Relaxed point defects in La3SiN4 (I4/mcm)

Each is one defect in a periodic cell, named by the atoms that it adds and removes. Nearby atoms may have rearranged, and its site needn't be the most stable one. Unless it was free, the lattice is the bulk crystal's, which may come from another functional.

One interstitial He atom (HeLa24N32Si8), relaxed in r2SCAN with the lattice free:
65
Lattice="6.7097 6.7097 0 6.7097 -6.7097 0 -6.7097 0 -11.2794" pbc="T T T"
N -0.942 -4.406 -9.632
N 0.904 -2.412 -9.615
N -2.355 -0.986 -9.632
N 4.342 -0.955 -9.615
N -4.349 0.86 -9.615
N 2.348 0.891 -9.632
N -0.911 2.316 -9.615
N 0.935 4.311 -9.632
Si -0.021 -3.416 -8.482
La 3.351 -3.402 -8.476
Si -3.344 -0.066 -8.482
La -0.003 -0.048 -8.515
Si 3.338 -0.03 -8.482
La 6.706 -0.048 -8.515
Si 0.015 3.321 -8.482
La 3.351 3.307 -8.534
N 0.989 -4.345 -7.345
N -1.037 -2.529 -7.318
N 5.714 -2.46 -7.345
N 2.409 -1.04 -7.345
N -2.416 0.944 -7.345
N 4.225 0.986 -7.318
N 1.03 2.434 -7.318
N 2.478 5.628 -7.318
La 1.137 -2.264 -5.667
La 7.784 -2.225 -5.667
La 4.49 -1.188 -5.667
La -2.181 -1.126 -5.667
La 2.174 1.03 -5.667
La 8.923 1.093 -5.667
La 5.628 2.13 -5.667
La -1.144 2.169 -5.667
He 3.351 3.307 -5.672
N 4.292 -5.763 -3.989
N 5.712 -2.462 -3.989
N 9.19 -1.083 -4.017
N 2.411 -1.041 -3.989
N 4.223 0.988 -4.017
N 1.032 2.436 -4.017
N 7.7 2.367 -3.989
N 5.671 4.179 -4.017
La 3.351 -3.402 -2.859
Si 6.724 -3.389 -2.853
Si 10.075 -0.065 -2.853
Si 3.338 -0.03 -2.853
Si 6.688 3.294 -2.853
La -0.003 -0.048 -2.818
La 6.706 -0.048 -2.818
La 3.351 3.307 -2.801
N 5.801 -4.395 -1.72
N 7.644 -2.398 -1.703
N 4.344 -0.953 -1.72
N 11.066 -0.985 -1.703
N 2.347 0.89 -1.703
N 9.068 0.858 -1.72
N 5.769 2.302 -1.703
N 7.612 4.3 -1.72
La 7.855 -4.55 -0.01
La 5.558 -2.255 -0.045
La 2.204 -1.196 -0.045
La 8.914 -1.196 -0.01
La 4.499 1.101 -0.01
La 11.208 1.101 -0.045
La 7.855 2.16 -0.045
La 5.558 4.455 -0.01
